Relaxed structures from a DFT study of an adlayer of atomic Cl on Si-terminated Mo3Si(110)

They can include metastable forms and reference structures, such as a clean host or a free molecule. Learned potentials proposed many of the starting structures, and made any amorphous part.

A slab (Cl14Mo48Si24), relaxed in rev-vdW-DF2 with the first 32 atoms held:
86
Lattice="11.9807 0 0 -3.9936 11.2955 0 0 0 22.5" pbc="T T F"
Si 5.99 0 6
Si 9.984 1.412 6
Si 1.997 2.824 6
Si 5.99 4.236 6
Si -1.997 5.648 6
Si 1.997 7.06 6
Si 5.99 8.472 6
Si -1.997 9.884 6
Mo 0.499 0.706 6.865
Mo 3.494 0.706 6.865
Mo -0.499 3.53 6.865
Mo 8.486 3.53 6.865
Mo 4.493 6.354 6.865
Mo 7.488 6.354 6.865
Mo 0.499 9.178 6.865
Mo 3.494 9.178 6.865
Mo 7.987 0.706 7.729
Mo 5.99 2.118 7.729
Mo 3.994 3.53 7.729
Mo 1.997 4.942 7.729
Mo 0 6.354 7.729
Mo -1.997 7.766 7.729
Mo 7.987 9.178 7.729
Mo 5.99 10.589 7.729
Mo 1.498 2.118 8.594
Mo 10.483 2.118 8.594
Mo 6.489 4.942 8.594
Mo 9.485 4.942 8.594
Mo 2.496 7.766 8.594
Mo 5.491 7.766 8.594
Mo -1.498 10.589 8.594
Mo 1.498 10.589 8.594
Si 4.019 1.45 9.415
Si 0.018 4.258 9.443
Si 3.998 5.613 9.441
Si 7.987 7.061 9.407
Si -0.025 8.468 9.399
Si 4.016 9.901 9.4
Si 7.973 11.28 9.419
Si 7.976 2.813 9.458
Mo -1.42 6.43 10.342
Mo 9.472 0.665 10.398
Mo 6.546 0.775 10.353
Mo 2.533 3.576 10.406
Mo 1.457 6.282 10.351
Mo -2.597 9.094 10.35
Mo 6.546 9.256 10.384
Mo 5.471 3.447 10.471
Mo 0.011 10.598 11.045
Mo 2.012 0.68 11.07
Mo 0.06 2.13 11.129
Mo 10.027 3.545 11.085
Mo 8.002 4.939 11.076
Mo 5.991 6.378 11.081
Mo 3.982 7.762 11.074
Mo 1.996 9.18 11.056
Mo -0.335 7.964 12.014
Mo 4.331 10.466 12.002
Mo 0.496 4.863 12.145
Mo 3.473 5.151 12.111
Mo 8.261 7.499 12.141
Mo 4.374 1.9 12.156
Mo 7.704 2.088 12.166
Mo 7.61 10.774 12.163
Si 9.929 5.619 12.613
Si -1.977 9.921 12.621
Si 6.073 4.32 12.756
Si 2.022 7.252 12.81
Si 5.864 8.424 12.751
Si 1.851 11.129 12.767
Si 10.287 1.759 12.919
Si 1.894 2.336 12.992
Cl 8.505 0.553 14.024
Cl 2.025 4.347 14.045
Cl 7.499 3.591 14.259
Cl 4.953 5.407 14.268
Cl -0.944 5.613 14.421
Cl -1.057 9.078 14.354
Cl 4.64 2.239 14.455
Cl 8.202 7.295 14.486
Cl 7.549 10.555 14.472
Cl 5.162 8.569 14.719
Cl 1.826 10.624 14.797
Cl 1.693 1.447 14.886
Cl 10.636 2.5 14.859
Cl 2.073 7.352 14.919

A slab (Cl14Mo48Si24), relaxed in rev-vdW-DF2 with the first 32 atoms held:
86
Lattice="11.9807 0 0 -3.9936 11.2955 0 0 0 22.5" pbc="T T F"
Si 5.99 0 6
Si 9.984 1.412 6
Si 1.997 2.824 6
Si 5.99 4.236 6
Si -1.997 5.648 6
Si 1.997 7.06 6
Si 5.99 8.472 6
Si -1.997 9.884 6
Mo 0.499 0.706 6.865
Mo 3.494 0.706 6.865
Mo -0.499 3.53 6.865
Mo 8.486 3.53 6.865
Mo 4.493 6.354 6.865
Mo 7.488 6.354 6.865
Mo 0.499 9.178 6.865
Mo 3.494 9.178 6.865
Mo 7.987 0.706 7.729
Mo 5.99 2.118 7.729
Mo 3.994 3.53 7.729
Mo 1.997 4.942 7.729
Mo 0 6.354 7.729
Mo -1.997 7.766 7.729
Mo 7.987 9.178 7.729
Mo 5.99 10.589 7.729
Mo 1.498 2.118 8.594
Mo 10.483 2.118 8.594
Mo 6.489 4.942 8.594
Mo 9.485 4.942 8.594
Mo 2.496 7.766 8.594
Mo 5.491 7.766 8.594
Mo -1.498 10.589 8.594
Mo 1.498 10.589 8.594
Si 4.002 1.438 9.402
Si 7.989 2.799 9.412
Si 0.019 4.28 9.416
Si 3.955 5.64 9.436
Si 8.008 7.092 9.437
Si 4.013 9.873 9.406
Si 7.98 11.274 9.407
Si -0.007 8.464 9.462
Mo 6.535 0.77 10.313
Mo 5.447 3.469 10.327
Mo 9.441 0.578 10.352
Mo 2.506 3.599 10.391
Mo -1.463 6.428 10.408
Mo -2.526 9.137 10.435
Mo 6.578 9.241 10.399
Mo 1.43 6.312 10.479
Mo 9.987 3.529 11.042
Mo 1.99 0.774 11.084
Mo -0.029 2.119 11.062
Mo 7.987 4.938 11.078
Mo 5.985 6.317 11.059
Mo 3.994 7.762 11.061
Mo 1.998 9.236 11.092
Mo 0.035 10.66 11.094
Mo 4.4 2.048 12.02
Mo 7.543 2.227 12.006
Mo 3.702 4.952 12.13
Mo 8.484 7.557 12.142
Mo 4.279 10.304 12.128
Mo 0.346 4.769 12.161
Mo -0.553 8.008 12.155
Mo 7.656 10.794 12.153
Si 10.001 1.455 12.61
Si 5.887 8.389 12.645
Si 5.972 0.091 12.796
Si 6.173 4.277 12.79
Si 9.83 5.322 12.82
Si 2.141 7.123 12.763
Si -1.796 10.298 12.845
Si 1.667 2.617 12.921
Cl 3.576 3.201 14.06
Cl -2.058 7.888 14.095
Cl 1.048 8.333 14.195
Cl 8.848 1.848 14.348
Cl 3.536 6.388 14.304
Cl 0.589 5.215 14.447
Cl 6.789 7.543 14.355
Cl 4.323 9.886 14.467
Cl 7.441 10.609 14.454
Cl 0.825 2.123 14.79
Cl 9.461 4.975 14.846
Cl -1.319 10.739 14.828
Cl 5.728 0.377 14.87
Cl 6.281 4.333 14.897

A slab (Cl14Mo48Si24), relaxed in rev-vdW-DF2 with the first 32 atoms held:
86
Lattice="11.9807 0 0 -3.9936 11.2955 0 0 0 22.5" pbc="T T F"
Si 5.99 0 6
Si 9.984 1.412 6
Si 1.997 2.824 6
Si 5.99 4.236 6
Si -1.997 5.648 6
Si 1.997 7.06 6
Si 5.99 8.472 6
Si -1.997 9.884 6
Mo 0.499 0.706 6.865
Mo 3.494 0.706 6.865
Mo -0.499 3.53 6.865
Mo 8.486 3.53 6.865
Mo 4.493 6.354 6.865
Mo 7.488 6.354 6.865
Mo 0.499 9.178 6.865
Mo 3.494 9.178 6.865
Mo 7.987 0.706 7.729
Mo 5.99 2.118 7.729
Mo 3.994 3.53 7.729
Mo 1.997 4.942 7.729
Mo 0 6.354 7.729
Mo -1.997 7.766 7.729
Mo 7.987 9.178 7.729
Mo 5.99 10.589 7.729
Mo 1.498 2.118 8.594
Mo 10.483 2.118 8.594
Mo 6.489 4.942 8.594
Mo 9.485 4.942 8.594
Mo 2.496 7.766 8.594
Mo 5.491 7.766 8.594
Mo -1.498 10.589 8.594
Mo 1.498 10.589 8.594
Si 4.001 1.425 9.431
Si 7.977 2.807 9.445
Si 0.01 4.252 9.446
Si 3.986 5.635 9.43
Si 7.996 7.074 9.406
Si -0.025 8.438 9.41
Si 4.019 9.917 9.41
Si 7.978 11.281 9.406
Mo 9.458 0.68 10.404
Mo 6.546 0.79 10.396
Mo 5.445 3.456 10.363
Mo 2.543 3.604 10.363
Mo 1.442 6.269 10.395
Mo -1.47 6.379 10.403
Mo -2.57 9.078 10.37
Mo 6.564 9.278 10.371
Mo 4.007 7.797 11.048
Mo 1.997 9.177 11.049
Mo -0.014 10.556 11.049
Mo 2.006 0.654 11.058
Mo 0.057 2.13 11.095
Mo 9.984 3.53 11.142
Mo 7.93 4.928 11.094
Mo 5.981 6.405 11.058
Mo -0.363 7.841 12.037
Mo 4.357 10.511 12.037
Mo 4.452 1.908 12.128
Mo 7.6 2.232 12.133
Mo 0.387 4.83 12.133
Mo 3.533 5.15 12.128
Mo 8.304 7.541 12.137
Mo 7.673 10.814 12.139
Si 2.015 2.681 12.677
Si 5.972 4.378 12.677
Si 5.93 8.454 12.689
Si -1.935 9.899 12.69
Si 2.158 7.312 12.763
Si 1.837 11.043 12.762
Si 10.497 1.87 13.031
Si 9.476 5.197 13.026
Cl 8.738 0.848 14.007
Cl -0.749 6.212 14.011
Cl 6.028 2.572 14.107
Cl 1.957 4.484 14.107
Cl 2.917 1.598 14.365
Cl 5.067 5.459 14.367
Cl 8.252 7.587 14.472
Cl 7.723 10.768 14.473
Cl 5.145 8.825 14.602
Cl -1.151 9.532 14.605
Cl -0.716 2.582 14.874
Cl 8.701 4.478 14.866
Cl 2.09 7.512 14.86
Cl 1.906 10.84 14.858

A slab (Cl16Mo48Si24), relaxed in rev-vdW-DF2 with the first 32 atoms held:
88
Lattice="11.9807 0 0 -3.9936 11.2955 0 0 0 22.5" pbc="T T F"
Si 5.99 0 6
Si 9.984 1.412 6
Si 1.997 2.824 6
Si 5.99 4.236 6
Si -1.997 5.648 6
Si 1.997 7.06 6
Si 5.99 8.472 6
Si -1.997 9.884 6
Mo 0.499 0.706 6.865
Mo 3.494 0.706 6.865
Mo -0.499 3.53 6.865
Mo 8.486 3.53 6.865
Mo 4.493 6.354 6.865
Mo 7.488 6.354 6.865
Mo 0.499 9.178 6.865
Mo 3.494 9.178 6.865
Mo 7.987 0.706 7.729
Mo 5.99 2.118 7.729
Mo 3.994 3.53 7.729
Mo 1.997 4.942 7.729
Mo 0 6.354 7.729
Mo -1.997 7.766 7.729
Mo 7.987 9.178 7.729
Mo 5.99 10.589 7.729
Mo 1.498 2.118 8.594
Mo 10.483 2.118 8.594
Mo 6.489 4.942 8.594
Mo 9.485 4.942 8.594
Mo 2.496 7.766 8.594
Mo 5.491 7.766 8.594
Mo -1.498 10.589 8.594
Mo 1.498 10.589 8.594
Si 11.974 0.004 9.422
Si 4.016 1.438 9.391
Si -0.022 8.445 9.391
Si 4 9.879 9.422
Si 7.982 2.819 9.471
Si -0.036 4.231 9.458
Si 4.029 5.652 9.458
Si 7.992 7.064 9.47
Mo 6.535 0.744 10.316
Mo 2.522 3.582 10.283
Mo 1.472 6.301 10.283
Mo -2.542 9.139 10.315
Mo 9.466 0.669 10.371
Mo 5.479 3.425 10.43
Mo -1.485 6.458 10.43
Mo 6.508 9.214 10.371
Mo 2.028 0.742 11.068
Mo 7.987 4.942 11.062
Mo 1.964 9.143 11.068
Mo 0 10.589 11.06
Mo 0.044 2.101 11.201
Mo 9.962 3.511 11.188
Mo 6.011 6.373 11.189
Mo 3.95 7.782 11.201
Mo 0.521 4.839 12.005
Mo 3.473 5.043 12.005
Mo 4.319 10.601 12.019
Mo 7.661 10.578 12.019
Mo 4.355 1.84 12.116
Mo -0.362 8.044 12.117
Mo 7.555 1.959 12.21
Mo 8.42 7.925 12.209
Si 5.849 4.364 12.719
Si -1.856 5.52 12.718
Si 2.058 2.911 12.841
Si 1.936 6.973 12.841
Si -1.83 10.084 12.807
Si 1.828 11.094 12.807
Si 9.818 2.59 13.453
Si 6.156 7.295 13.455
Cl 11.549 1.184 13.579
Cl 4.423 8.699 13.579
Cl 8.564 0.575 14.117
Cl 7.408 9.306 14.116
Cl 7.066 3.532 14.276
Cl 4.258 4.852 14.318
Cl -0.264 5.032 14.318
Cl 8.907 6.351 14.276
Cl 4.496 1.788 14.434
Cl -0.502 8.095 14.434
Cl 1.87 10.396 14.786
Cl -1.872 10.782 14.786
Cl 1.735 2.842 14.938
Cl 2.258 7.042 14.938
Cl 9.811 2.997 15.516
Cl 6.16 6.883 15.516

A slab (Cl16Mo48Si24), relaxed in rev-vdW-DF2 with the first 32 atoms held:
88
Lattice="11.9807 0 0 -3.9936 11.2955 0 0 0 22.5" pbc="T T F"
Si 5.99 0 6
Si 9.984 1.412 6
Si 1.997 2.824 6
Si 5.99 4.236 6
Si -1.997 5.648 6
Si 1.997 7.06 6
Si 5.99 8.472 6
Si -1.997 9.884 6
Mo 0.499 0.706 6.865
Mo 3.494 0.706 6.865
Mo -0.499 3.53 6.865
Mo 8.486 3.53 6.865
Mo 4.493 6.354 6.865
Mo 7.488 6.354 6.865
Mo 0.499 9.178 6.865
Mo 3.494 9.178 6.865
Mo 7.987 0.706 7.729
Mo 5.99 2.118 7.729
Mo 3.994 3.53 7.729
Mo 1.997 4.942 7.729
Mo 0 6.354 7.729
Mo -1.997 7.766 7.729
Mo 7.987 9.178 7.729
Mo 5.99 10.589 7.729
Mo 1.498 2.118 8.594
Mo 10.483 2.118 8.594
Mo 6.489 4.942 8.594
Mo 9.485 4.942 8.594
Mo 2.496 7.766 8.594
Mo 5.491 7.766 8.594
Mo -1.498 10.589 8.594
Mo 1.498 10.589 8.594
Si 3.994 1.433 9.383
Si 7.979 2.795 9.42
Si 0 4.258 9.418
Si 3.994 5.625 9.418
Si 7.995 7.089 9.42
Si -0.001 8.45 9.383
Si 4.004 9.913 9.432
Si 7.976 11.266 9.432
Mo 9.47 0.661 10.423
Mo 6.54 0.779 10.407
Mo 5.446 3.428 10.352
Mo 2.55 3.606 10.384
Mo 1.443 6.278 10.384
Mo -1.453 6.455 10.352
Mo -2.546 9.105 10.407
Mo 6.504 9.223 10.423
Mo 7.987 4.942 10.998
Mo 0 10.589 11.019
Mo 1.995 0.74 11.06
Mo 0.025 2.138 11.078
Mo 9.985 3.507 11.113
Mo 5.989 6.377 11.113
Mo 3.968 7.746 11.078
Mo 1.999 9.143 11.06
Mo 4.361 1.855 12.086
Mo 7.668 2.24 12.136
Mo 0.367 4.787 12.135
Mo 3.626 5.097 12.135
Mo 8.306 7.643 12.136
Mo -0.368 8.029 12.086
Mo 4.308 10.537 12.061
Mo 7.673 10.642 12.061
Si 6.019 4.316 12.578
Si 9.955 5.567 12.577
Si 1.921 2.699 12.797
Si 2.073 7.184 12.797
Si -1.745 10.172 12.783
Si 1.745 11.007 12.783
Si 10.26 2.412 13.294
Si 5.715 7.471 13.295
Cl 8.091 0.812 14.016
Cl 7.883 9.071 14.016
Cl 11.097 0.602 14.125
Cl 4.877 9.281 14.125
Cl 6.98 3.698 14.336
Cl 8.994 6.186 14.337
Cl 4.531 1.881 14.375
Cl 3.656 4.753 14.423
Cl 0.337 5.13 14.423
Cl -0.538 8.002 14.375
Cl 1.575 2.438 14.84
Cl 2.418 7.445 14.84
Cl 1.686 10.451 14.788
Cl -1.686 10.728 14.788
Cl 10.026 3.186 15.229
Cl 5.949 6.697 15.229

A slab (Cl18Mo48Si24), relaxed in rev-vdW-DF2 with the first 32 atoms held:
90
Lattice="11.9807 0 0 -3.9936 11.2955 0 0 0 22.5" pbc="T T F"
Si 5.99 0 6
Si 9.984 1.412 6
Si 1.997 2.824 6
Si 5.99 4.236 6
Si -1.997 5.648 6
Si 1.997 7.06 6
Si 5.99 8.472 6
Si -1.997 9.884 6
Mo 0.499 0.706 6.865
Mo 3.494 0.706 6.865
Mo -0.499 3.53 6.865
Mo 8.486 3.53 6.865
Mo 4.493 6.354 6.865
Mo 7.488 6.354 6.865
Mo 0.499 9.178 6.865
Mo 3.494 9.178 6.865
Mo 7.987 0.706 7.729
Mo 5.99 2.118 7.729
Mo 3.994 3.53 7.729
Mo 1.997 4.942 7.729
Mo 0 6.354 7.729
Mo -1.997 7.766 7.729
Mo 7.987 9.178 7.729
Mo 5.99 10.589 7.729
Mo 1.498 2.118 8.594
Mo 10.483 2.118 8.594
Mo 6.489 4.942 8.594
Mo 9.485 4.942 8.594
Mo 2.496 7.766 8.594
Mo 5.491 7.766 8.594
Mo -1.498 10.589 8.594
Mo 1.498 10.589 8.594
Si 3.999 1.428 9.428
Si -0.025 4.244 9.43
Si 3.982 5.605 9.418
Si 7.993 7.075 9.428
Si 3.969 9.892 9.43
Si 7.975 11.253 9.418
Si 7.987 2.818 9.461
Si 0 8.466 9.461
Mo 9.459 0.596 10.313
Mo 5.47 3.517 10.343
Mo 1.472 6.244 10.313
Mo -2.517 9.165 10.344
Mo 6.542 0.784 10.405
Mo 2.514 3.598 10.369
Mo -1.445 6.432 10.405
Mo 6.507 9.246 10.369
Mo 0.031 2.057 11.009
Mo 4.025 7.705 11.009
Mo 1.996 0.663 11.112
Mo 10.001 3.51 11.113
Mo 5.99 6.311 11.112
Mo 2.014 9.158 11.113
Mo 8.063 5.004 11.172
Mo 0.075 10.652 11.172
Mo 4.313 2.171 12.018
Mo 8.306 7.819 12.017
Mo 7.588 2.266 12.128
Mo 3.66 4.953 12.146
Mo -0.399 7.913 12.128
Mo 7.654 10.601 12.146
Mo 0.476 4.731 12.187
Mo 4.47 10.378 12.187
Si 9.828 1.326 12.625
Si 1.841 6.974 12.626
Si 1.765 2.625 12.806
Si 5.759 8.273 12.806
Si 6.284 4.318 12.966
Si -1.702 9.965 12.967
Cl 4.826 0.315 13.311
Cl 8.819 5.962 13.311
Cl 10.578 3.804 13.424
Cl 2.59 9.452 13.424
Cl 4.281 3.495 14.059
Cl 8.274 9.143 14.059
Cl 11.207 0.791 14.182
Cl 3.22 6.439 14.183
Si 7.649 1.741 14.669
Si -0.339 7.39 14.669
Cl 0.487 5.335 14.846
Cl 4.481 10.982 14.846
Cl 1.705 2.403 14.914
Cl 5.698 8.05 14.914
Cl 6.628 4.933 14.995
Cl -1.36 10.581 14.995
Cl 6.031 1.49 15.979
Cl 9.003 2.695 15.951
Cl -1.957 7.138 15.978
Cl 1.016 8.343 15.951

A slab (Cl18Mo48Si24), relaxed in rev-vdW-DF2 with the first 32 atoms held:
90
Lattice="11.9807 0 0 -3.9936 11.2955 0 0 0 22.5" pbc="T T F"
Si 5.99 0 6
Si 9.984 1.412 6
Si 1.997 2.824 6
Si 5.99 4.236 6
Si -1.997 5.648 6
Si 1.997 7.06 6
Si 5.99 8.472 6
Si -1.997 9.884 6
Mo 0.499 0.706 6.865
Mo 3.494 0.706 6.865
Mo -0.499 3.53 6.865
Mo 8.486 3.53 6.865
Mo 4.493 6.354 6.865
Mo 7.488 6.354 6.865
Mo 0.499 9.178 6.865
Mo 3.494 9.178 6.865
Mo 7.987 0.706 7.729
Mo 5.99 2.118 7.729
Mo 3.994 3.53 7.729
Mo 1.997 4.942 7.729
Mo 0 6.354 7.729
Mo -1.997 7.766 7.729
Mo 7.987 9.178 7.729
Mo 5.99 10.589 7.729
Mo 1.498 2.118 8.594
Mo 10.483 2.118 8.594
Mo 6.489 4.942 8.594
Mo 9.485 4.942 8.594
Mo 2.496 7.766 8.594
Mo 5.491 7.766 8.594
Mo -1.498 10.589 8.594
Mo 1.498 10.589 8.594
Si 0.036 0.02 9.436
Si 7.994 2.865 9.436
Si 0.013 4.253 9.415
Si 4.03 5.668 9.436
Si 0.006 8.513 9.436
Si 4.006 9.902 9.415
Si 4 1.421 9.496
Si 7.994 7.069 9.496
Mo 6.51 0.769 10.28
Mo 2.55 3.571 10.28
Mo -1.477 6.417 10.28
Mo 6.543 9.218 10.28
Mo 9.471 0.686 10.371
Mo 5.467 3.494 10.412
Mo 1.484 6.334 10.371
Mo -2.521 9.142 10.412
Mo 0.045 2.18 11.091
Mo 10.027 3.593 11.091
Mo 4.039 7.828 11.091
Mo 2.041 9.241 11.091
Mo 2.012 0.754 11.2
Mo 8.027 4.972 11.201
Mo 6.005 6.401 11.201
Mo 0.04 10.619 11.201
Mo 7.587 2.126 11.948
Mo 3.469 5.037 11.948
Mo -0.4 7.773 11.948
Mo 7.463 10.685 11.948
Mo 0.508 4.955 12.055
Mo 4.502 10.602 12.055
Mo 4.425 2.021 12.243
Mo 8.418 7.669 12.242
Si 6.115 0.103 12.807
Si 2.053 2.975 12.806
Si -1.873 5.751 12.806
Si 6.046 8.623 12.806
Cl 10.633 2.332 13.259
Cl 2.646 7.979 13.259
Cl 1.248 0.104 13.502
Cl 7.669 4.036 13.502
Cl 5.243 5.753 13.502
Cl -0.318 9.684 13.502
Si 5.483 3.519 13.832
Si -2.504 9.167 13.832
Si 9.36 0.529 14.131
Si 1.372 6.178 14.132
Cl 3.913 1.298 14.577
Cl 7.907 6.946 14.577
Cl 1.29 2.918 14.792
Cl -1.673 5.014 14.793
Cl 5.283 8.567 14.792
Cl 2.321 10.661 14.793
Cl 8.331 1.735 15.495
Cl 2.852 5.61 15.495
Cl 0.344 7.384 15.495
Cl 6.847 11.258 15.495
Cl 5.601 3.684 15.888
Cl -2.386 9.332 15.888

A slab (Cl18Mo48Si24), relaxed in rev-vdW-DF2 with the first 32 atoms held:
90
Lattice="11.9807 0 0 -3.9936 11.2955 0 0 0 22.5" pbc="T T F"
Si 5.99 0 6
Si 9.984 1.412 6
Si 1.997 2.824 6
Si 5.99 4.236 6
Si -1.997 5.648 6
Si 1.997 7.06 6
Si 5.99 8.472 6
Si -1.997 9.884 6
Mo 0.499 0.706 6.865
Mo 3.494 0.706 6.865
Mo -0.499 3.53 6.865
Mo 8.486 3.53 6.865
Mo 4.493 6.354 6.865
Mo 7.488 6.354 6.865
Mo 0.499 9.178 6.865
Mo 3.494 9.178 6.865
Mo 7.987 0.706 7.729
Mo 5.99 2.118 7.729
Mo 3.994 3.53 7.729
Mo 1.997 4.942 7.729
Mo 0 6.354 7.729
Mo -1.997 7.766 7.729
Mo 7.987 9.178 7.729
Mo 5.99 10.589 7.729
Mo 1.498 2.118 8.594
Mo 10.483 2.118 8.594
Mo 6.489 4.942 8.594
Mo 9.485 4.942 8.594
Mo 2.496 7.766 8.594
Mo 5.491 7.766 8.594
Mo -1.498 10.589 8.594
Mo 1.498 10.589 8.594
Si 3.996 1.42 9.427
Si 7.958 2.807 9.428
Si 0.029 4.253 9.428
Si 3.992 5.64 9.427
Si 7.993 7.068 9.416
Si 7.981 11.287 9.416
Si 0.005 8.452 9.466
Si 3.988 9.903 9.466
Mo 9.421 0.662 10.321
Mo -1.434 6.397 10.321
Mo -2.538 9.088 10.338
Mo 6.531 9.267 10.338
Mo 6.493 0.741 10.392
Mo 2.515 3.543 10.356
Mo 5.472 3.516 10.357
Mo 1.494 6.318 10.392
Mo 4.052 7.773 11.05
Mo 1.991 0.663 11.083
Mo -0.056 2.098 11.078
Mo 9.983 3.53 11.074
Mo 8.043 4.962 11.077
Mo 5.996 6.397 11.083
Mo 1.996 9.177 11.099
Mo -0.058 10.583 11.05
Mo 4.422 1.95 12.021
Mo 7.591 2.311 12.038
Mo 0.394 4.748 12.038
Mo 3.565 5.109 12.021
Mo 8.45 7.597 12.119
Mo 7.524 10.758 12.12
Mo -0.309 7.713 12.279
Mo 4.303 10.641 12.279
Si 9.845 1.518 12.806
Si -1.86 5.54 12.807
Si 6.111 8.622 12.826
Si -2.118 9.732 12.825
Si 2.246 3.215 12.988
Si 5.74 3.843 12.991
Si 6.167 0.527 13.217
Cl 0.929 1.359 13.218
Cl 7.055 5.697 13.218
Si 1.82 6.533 13.217
Cl 3.287 8.589 13.161
Cl 0.704 9.765 13.161
Cl 3.494 2.105 14.42
Cl 4.49 4.951 14.422
Cl 8.656 7.903 14.447
Cl 7.315 10.45 14.447
Cl 7.215 3.001 14.518
Cl 0.77 4.057 14.517
Cl -0.492 7.518 14.672
Cl 4.484 10.835 14.672
Cl 10.291 2.022 14.778
Cl 9.676 5.037 14.78
Cl 5.609 7.892 14.751
Cl -1.618 10.46 14.752
Cl 5.676 0.297 15.29
Cl 2.309 6.76 15.291

A slab (Cl18Mo48Si24), relaxed in rev-vdW-DF2 with the first 32 atoms held:
90
Lattice="11.9807 0 0 -3.9936 11.2955 0 0 0 22.5" pbc="T T F"
Si 5.99 0 6
Si 9.984 1.412 6
Si 1.997 2.824 6
Si 5.99 4.236 6
Si -1.997 5.648 6
Si 1.997 7.06 6
Si 5.99 8.472 6
Si -1.997 9.884 6
Mo 0.499 0.706 6.865
Mo 3.494 0.706 6.865
Mo -0.499 3.53 6.865
Mo 8.486 3.53 6.865
Mo 4.493 6.354 6.865
Mo 7.488 6.354 6.865
Mo 0.499 9.178 6.865
Mo 3.494 9.178 6.865
Mo 7.987 0.706 7.729
Mo 5.99 2.118 7.729
Mo 3.994 3.53 7.729
Mo 1.997 4.942 7.729
Mo 0 6.354 7.729
Mo -1.997 7.766 7.729
Mo 7.987 9.178 7.729
Mo 5.99 10.589 7.729
Mo 1.498 2.118 8.594
Mo 10.483 2.118 8.594
Mo 6.489 4.942 8.594
Mo 9.485 4.942 8.594
Mo 2.496 7.766 8.594
Mo 5.491 7.766 8.594
Mo -1.498 10.589 8.594
Mo 1.498 10.589 8.594
Si 3.974 1.415 9.418
Si 7.991 2.811 9.418
Si 7.967 7.026 9.419
Si -0.009 8.429 9.437
Si 7.965 11.284 9.435
Si 0.004 4.216 9.471
Si 3.976 5.654 9.47
Si 3.982 9.853 9.451
Mo 9.443 0.648 10.298
Mo 5.462 3.523 10.257
Mo 1.469 6.29 10.329
Mo -2.544 9.115 10.297
Mo 6.527 0.746 10.362
Mo 2.527 3.603 10.411
Mo -1.48 6.347 10.393
Mo 6.497 9.201 10.386
Mo -0.036 10.548 11.038
Mo 1.928 0.633 11.074
Mo -0.041 2.07 11.126
Mo 9.975 3.462 11.121
Mo 7.929 4.857 11.098
Mo 1.939 9.162 11.123
Mo 6.011 6.315 11.185
Mo 3.97 7.774 11.203
Mo 4.36 2.196 11.943
Mo 8.507 7.62 11.917
Mo 4.366 10.573 12.013
Mo 7.517 2.101 12.067
Mo 0.554 4.822 12.13
Mo -0.455 7.762 12.079
Mo 7.432 10.648 12.125
Mo 3.62 5.224 12.175
Si 9.911 1.329 12.838
Si 5.934 4.066 12.794
Si 1.863 7.002 12.89
Si -2.243 9.581 12.886
Cl 3.412 0.413 13.162
Cl 0.791 2.531 13.323
Cl 9.185 4.547 13.254
Cl 2.11 10.243 13.366
Si 2.827 3.392 13.578
Cl 6.861 6.904 13.594
Cl 4.45 8.603 13.578
Si -1.521 6.325 13.827
Si 6.552 9.123 13.806
Si 6.799 1.004 14.275
Cl -0.718 9.062 14.425
Cl -3.234 10.96 14.443
Cl 4.173 5.667 14.505
Cl -0.111 4.994 14.746
Cl 10.219 1.945 14.844
Cl 6.653 3.998 14.839
Cl 1.876 7.517 14.962
Cl 5.162 1.207 15.559
Cl 2.583 3.173 15.639
Cl 9.406 6.735 15.596
Cl 3.975 11.264 15.675
Cl 6.58 9.088 15.875

A slab (Cl20Mo48Si24), relaxed in rev-vdW-DF2 with the first 32 atoms held:
92
Lattice="11.9807 0 0 -3.9936 11.2955 0 0 0 22.5" pbc="T T F"
Si 5.99 0 6
Si 9.984 1.412 6
Si 1.997 2.824 6
Si 5.99 4.236 6
Si -1.997 5.648 6
Si 1.997 7.06 6
Si 5.99 8.472 6
Si -1.997 9.884 6
Mo 0.499 0.706 6.865
Mo 3.494 0.706 6.865
Mo -0.499 3.53 6.865
Mo 8.486 3.53 6.865
Mo 4.493 6.354 6.865
Mo 7.488 6.354 6.865
Mo 0.499 9.178 6.865
Mo 3.494 9.178 6.865
Mo 7.987 0.706 7.729
Mo 5.99 2.118 7.729
Mo 3.994 3.53 7.729
Mo 1.997 4.942 7.729
Mo 0 6.354 7.729
Mo -1.997 7.766 7.729
Mo 7.987 9.178 7.729
Mo 5.99 10.589 7.729
Mo 1.498 2.118 8.594
Mo 10.483 2.118 8.594
Mo 6.489 4.942 8.594
Mo 9.485 4.942 8.594
Mo 2.496 7.766 8.594
Mo 5.491 7.766 8.594
Mo -1.498 10.589 8.594
Mo 1.498 10.589 8.594
Si 7.98 2.821 9.424
Si 0.008 4.268 9.425
Si 3.972 5.592 9.422
Si -0.007 8.469 9.424
Si 4.002 9.916 9.425
Si 7.966 11.239 9.422
Si 3.987 1.387 9.461
Si 7.981 7.035 9.461
Mo 5.472 3.465 10.284
Mo -2.515 9.113 10.284
Mo 9.464 0.677 10.379
Mo 6.514 0.785 10.42
Mo 2.545 3.552 10.385
Mo 1.477 6.325 10.379
Mo -1.473 6.432 10.42
Mo 6.539 9.199 10.385
Mo -0.059 2.091 10.989
Mo 9.987 3.534 11.037
Mo 3.935 7.739 10.989
Mo 2 9.182 11.037
Mo 1.924 0.672 11.117
Mo 5.918 6.32 11.117
Mo 8.005 4.938 11.183
Mo 0.018 10.585 11.183
Mo 4.371 2.143 12.028
Mo 0.453 4.725 12.02
Mo 8.364 7.791 12.028
Mo 4.447 10.372 12.02
Mo 7.571 2.208 12.069
Mo 3.561 4.93 12.117
Mo -0.416 7.856 12.069
Mo 7.555 10.577 12.117
Si 6.038 4.265 12.757
Si -1.949 9.913 12.757
Si 1.548 2.506 12.925
Si 5.542 8.154 12.926
Cl 4.659 0.152 13.483
Cl 8.652 5.8 13.483
Cl 9.96 0.392 13.633
Cl 1.973 6.04 13.632
Si -1.162 5.209 13.798
Si 2.832 10.857 13.798
Cl 3.431 3.262 14.094
Cl 7.425 8.909 14.094
Cl 7.217 1.641 14.491
Cl -0.77 7.289 14.491
Cl 0.726 1.896 14.766
Cl 4.719 7.544 14.766
Cl 6.153 4.566 14.859
Cl -1.834 10.213 14.859
Cl 10.419 4.29 15.616
Cl 2.431 9.938 15.616
Si 2.473 5.444 16.788
Si 6.465 11.094 16.788
Cl 9.197 1.346 17.339
Cl 1.213 6.992 17.338
Cl 1.71 3.687 17.563
Cl 5.703 9.336 17.561
Cl 0.306 0.121 17.705
Cl 4.301 5.766 17.705
